Relaxed surfaces of Y4NiMn3O12 (P-1)

Miller indices refer to the conventional cell with roughly a = 5.3 Å, b = 5.7 Å, c = 7.6 Å, alpha = 90.0°, beta = 90.5°, gamma = 90.7°. A slab's termination, or an adsorbate's site, needn't be the most stable one. Unless it was free, the lattice is the bulk crystal's, which may come from another functional.

A (1-12) slab with NH3 added as an adsorbate (3 H, 9 Mn, 1 N, 3 Ni, 36 O and 12 Y atoms, net moment 39 μB), relaxed in r2SCAN+U with the first 19 atoms held:
64
Lattice="7.641 0 0 0.4831 10.8233 0 0 0 23.0487" pbc="T T F"
O 4.113 1.044 6.626
O 0.307 4.374 6.737
O 4.155 6.095 6.693
O 7.679 9.779 6.733
O 1.994 7.911 7.067
Y 2.121 5.618 7.412
Y 6.023 5.449 7.517
Mn 3.764 2.499 7.583
Mn 7.624 2.775 7.619
Ni 3.909 7.864 7.599
Mn 7.835 8.13 7.594
O 1.797 2.08 7.681
O 5.66 3.214 7.717
Y 1.869 10.645 7.729
Y 5.855 10.543 7.78
O 5.908 8.036 7.996
O 7.091 1.06 8.529
O 0.391 6.458 8.607
O 3.775 9.775 8.555
O 3.226 4.147 8.78
O 0.776 9.291 9.231
O 3.438 6.875 9.3
O 4.045 1.494 9.383
O 0.189 3.585 9.412
O 5.582 5.329 9.712
Y 5.776 2.856 10.068
Y 2.107 2.737 10.241
O 5.845 10.09 10.239
O 1.685 0.497 10.309
Mn 3.757 5.294 10.287
Ni 7.574 5.298 10.276
Y 5.406 7.858 10.311
Mn 4.007 10.708 10.272
Mn 7.826 10.713 10.264
Y 1.735 7.753 10.492
O 1.926 5.277 10.842
O 7.322 7.013 11.14
O 3.478 9.099 11.171
O 6.748 1.307 11.312
O 4.075 3.732 11.297
O 4.285 6.455 11.794
O 7.096 4.135 11.936
O 3.758 0.792 11.969
O 0.428 9.533 12.023
O 1.583 2.581 12.506
Y 1.677 0.065 12.742
O 1.851 7.381 12.839
Y 6.161 10.768 12.788
Mn 7.325 2.474 12.948
Mn 7.525 7.804 12.921
O 5.721 8.518 12.887
Y 1.499 5.133 13.023
Mn 3.75 8.097 12.975
Ni 3.561 2.628 13.088
Y 5.353 4.938 13.133
O 5.549 2.678 13.53
O 7.51 0.822 13.824
O 7.199 6.216 13.803
O 3.334 4.497 13.919
O 3.398 9.558 13.95
N 3.229 1.595 14.93
H 3.242 0.577 15.043
H 2.418 1.954 15.423
H 4.057 1.974 15.383

A (1-12) slab with NH3 added as an adsorbate (3 H, 9 Mn, 1 N, 3 Ni, 36 O and 12 Y atoms, net moment 39 μB), relaxed in r2SCAN+U with the first 19 atoms held:
64
Lattice="7.641 0 0 0.4831 10.8233 0 0 0 23.0487" pbc="T T F"
O 4.113 1.044 6.626
O 0.307 4.374 6.737
O 4.155 6.095 6.693
O 7.679 9.779 6.733
O 1.994 7.911 7.067
Y 2.121 5.618 7.412
Y 6.023 5.449 7.517
Mn 3.764 2.499 7.583
Mn 7.624 2.775 7.619
Ni 3.909 7.864 7.599
Mn 7.835 8.13 7.594
O 1.797 2.08 7.681
O 5.66 3.214 7.717
Y 1.869 10.645 7.729
Y 5.855 10.543 7.78
O 5.908 8.036 7.996
O 7.091 1.06 8.529
O 0.391 6.458 8.607
O 3.775 9.775 8.555
O 3.233 4.153 8.782
O 0.765 9.303 9.224
O 3.439 6.871 9.312
O 4.042 1.476 9.415
O 0.188 3.557 9.492
O 5.586 5.339 9.726
Y 5.801 2.847 10.041
Y 2.072 2.75 10.21
O 5.842 10.092 10.249
O 1.688 0.493 10.338
Mn 3.762 5.286 10.273
Ni 7.575 5.31 10.319
Y 5.451 7.849 10.311
Mn 4.009 10.692 10.286
Mn 7.819 10.726 10.25
Y 1.696 7.743 10.47
O 1.95 5.253 10.855
O 7.325 7.078 11.242
O 3.469 9.08 11.188
O 6.769 1.312 11.329
O 4.113 3.721 11.277
O 4.331 6.45 11.814
O 8.065 9.556 11.988
O 3.748 0.733 12.093
O 7.159 4.146 12.063
O 1.617 2.522 12.551
Y 1.628 0.09 12.699
O 1.903 7.321 12.769
Y 6.203 10.782 12.801
Mn 3.732 7.961 12.898
O 5.672 8.532 12.883
Mn 7.336 2.472 12.994
Ni 3.613 2.701 12.953
Y 1.48 5.125 13.025
Mn 7.522 7.881 13.02
Y 5.391 4.941 13.164
O 5.528 2.643 13.517
O 7.523 0.812 13.848
O 7.195 6.263 13.827
O 3.35 4.475 13.866
O 3.128 9.345 14.066
H 2.302 8.996 14.494
N 8.014 8.75 14.686
H 7.767 9.729 14.835
H 7.615 8.204 15.444

A (1-12) slab with NH3 added as an adsorbate (3 H, 9 Mn, 1 N, 3 Ni, 36 O and 12 Y atoms, net moment 37 μB), relaxed in r2SCAN+U with the first 19 atoms held:
64
Lattice="7.641 0 0 0.4831 10.8233 0 0 0 23.0487" pbc="T T F"
O 4.113 1.044 6.626
O 0.307 4.374 6.737
O 4.155 6.095 6.693
O 7.679 9.779 6.733
O 1.994 7.911 7.067
Y 2.121 5.618 7.412
Y 6.023 5.449 7.517
Mn 3.764 2.499 7.583
Mn 7.624 2.775 7.619
Ni 3.909 7.864 7.599
Mn 7.835 8.13 7.594
O 1.797 2.08 7.681
O 5.66 3.214 7.717
Y 1.869 10.645 7.729
Y 5.855 10.543 7.78
O 5.908 8.036 7.996
O 7.091 1.06 8.529
O 0.391 6.458 8.607
O 3.775 9.775 8.555
O 3.224 4.147 8.772
O 0.78 9.29 9.235
O 3.438 6.878 9.301
O 4.041 1.493 9.386
O 0.192 3.583 9.406
O 5.584 5.33 9.707
Y 5.778 2.847 10.066
Y 2.115 2.737 10.248
O 5.846 10.09 10.243
O 1.681 0.497 10.319
Mn 3.758 5.291 10.282
Ni 7.573 5.295 10.274
Y 5.408 7.855 10.316
Mn 4.004 10.705 10.276
Mn 7.83 10.707 10.274
Y 1.734 7.748 10.498
O 1.925 5.268 10.84
O 7.322 7.009 11.137
O 3.477 9.098 11.177
O 6.75 1.3 11.319
O 4.086 3.736 11.275
O 4.285 6.445 11.8
O 7.098 4.121 11.937
O 3.751 0.796 11.981
O 0.428 9.528 12.042
O 1.58 2.584 12.52
Y 1.682 0.054 12.761
O 1.854 7.363 12.846
Y 6.155 10.768 12.798
Mn 7.523 7.798 12.934
O 5.714 8.517 12.892
Mn 7.318 2.459 12.951
Y 1.489 5.118 13.021
Mn 3.749 8.083 12.98
Ni 3.544 2.595 13.1
Y 5.341 4.911 13.124
O 5.529 2.65 13.525
O 7.511 0.824 13.836
O 7.188 6.197 13.797
O 3.325 4.441 13.911
O 3.385 9.536 13.963
N 3.156 1.504 14.965
H 3.238 0.491 15.095
H 2.298 1.802 15.418
H 3.928 1.953 15.45

A (1-12) slab with NH3 added as an adsorbate (3 H, 9 Mn, 1 N, 3 Ni, 36 O and 12 Y atoms, net moment 39 μB), relaxed in r2SCAN+U with the first 19 atoms held:
64
Lattice="7.641 0 0 0.4831 10.8233 0 0 0 23.0487" pbc="T T F"
O 4.113 1.044 6.626
O 0.307 4.374 6.737
O 4.155 6.095 6.693
O 7.679 9.779 6.733
O 1.994 7.911 7.067
Y 2.121 5.618 7.412
Y 6.023 5.449 7.517
Mn 3.764 2.499 7.583
Mn 7.624 2.775 7.619
Ni 3.909 7.864 7.599
Mn 7.835 8.13 7.594
O 1.797 2.08 7.681
O 5.66 3.214 7.717
Y 1.869 10.645 7.729
Y 5.855 10.543 7.78
O 5.908 8.036 7.996
O 7.091 1.06 8.529
O 0.391 6.458 8.607
O 3.775 9.775 8.555
O 3.229 4.153 8.787
O 0.769 9.293 9.225
O 3.439 6.876 9.309
O 4.048 1.479 9.392
O 0.191 3.555 9.496
O 5.589 5.344 9.731
Y 5.802 2.843 10.043
Y 2.076 2.745 10.217
O 1.688 0.494 10.31
Mn 3.763 5.296 10.285
Ni 7.576 5.303 10.317
Y 5.411 7.86 10.312
O 5.84 10.096 10.26
Mn 4.005 10.707 10.268
Mn 7.831 10.721 10.253
Y 1.714 7.747 10.476
O 1.944 5.27 10.862
O 7.31 7.073 11.25
O 3.473 9.089 11.175
O 6.775 1.311 11.325
O 4.111 3.729 11.281
O 4.302 6.46 11.809
O 3.743 0.793 12.019
O 0.44 9.534 11.975
O 7.156 4.134 12.07
O 1.609 2.527 12.578
Y 1.662 0.062 12.72
O 1.831 7.342 12.804
Y 6.153 10.779 12.756
Mn 7.531 7.845 12.947
Mn 3.717 8.066 12.944
O 5.729 8.531 12.898
Mn 7.324 2.447 13.007
Ni 3.606 2.707 12.957
Y 1.479 5.109 13.025
Y 5.374 4.953 13.136
O 5.516 2.637 13.516
O 7.193 6.261 13.823
O 7.486 0.76 13.854
O 3.349 4.478 13.88
O 3.236 9.452 13.961
H 1.433 8.705 14.769
N 0.407 8.751 14.762
H 7.822 9.736 14.913
H 7.668 8.177 15.506

A (1-12) slab (9 Mn, 3 Ni, 36 O and 12 Y atoms, net moment 39 μB), relaxed in r2SCAN+U with the first 19 atoms held:
60
Lattice="7.641 0 0 0.4831 10.8233 0 0 0 23.0487" pbc="T T F"
O 4.113 1.044 6.626
O 0.307 4.374 6.737
O 4.155 6.095 6.693
O 7.679 9.779 6.733
O 1.994 7.911 7.067
Y 2.121 5.618 7.412
Y 6.023 5.449 7.517
Mn 3.764 2.499 7.583
Mn 7.624 2.775 7.619
Ni 3.909 7.864 7.599
Mn 7.835 8.13 7.594
O 1.797 2.08 7.681
O 5.66 3.214 7.717
Y 1.869 10.645 7.729
Y 5.855 10.543 7.78
O 5.908 8.036 7.996
O 7.091 1.06 8.529
O 0.391 6.458 8.607
O 3.775 9.775 8.555
O 3.228 4.157 8.789
O 0.77 9.294 9.237
O 3.451 6.878 9.302
O 4.042 1.489 9.389
O 0.195 3.559 9.492
O 5.597 5.343 9.727
Y 5.8 2.84 10.046
Y 2.082 2.739 10.225
O 5.843 10.099 10.238
O 1.685 0.493 10.33
Mn 3.771 5.297 10.288
Ni 7.585 5.299 10.305
Y 5.391 7.879 10.285
Mn 4.009 10.721 10.278
Mn 7.821 10.721 10.272
Y 1.757 7.762 10.468
O 1.949 5.29 10.866
O 7.326 7.067 11.183
O 3.493 9.087 11.167
O 6.751 1.309 11.333
O 4.112 3.735 11.279
O 4.312 6.462 11.805
O 3.752 0.814 12.005
O 0.427 9.538 12.028
O 7.159 4.167 12.052
O 1.616 2.546 12.566
Y 1.666 0.061 12.765
O 1.821 7.39 12.815
Y 6.148 10.796 12.833
Mn 7.517 7.808 12.85
O 5.762 8.521 12.885
Mn 7.334 2.468 12.987
Ni 3.609 2.714 12.952
Y 1.5 5.14 13.038
Mn 3.757 8.097 12.952
Y 5.373 4.955 13.15
O 5.522 2.654 13.505
O 7.497 0.808 13.834
O 7.195 6.299 13.796
O 3.354 4.483 13.875
O 3.419 9.543 13.913
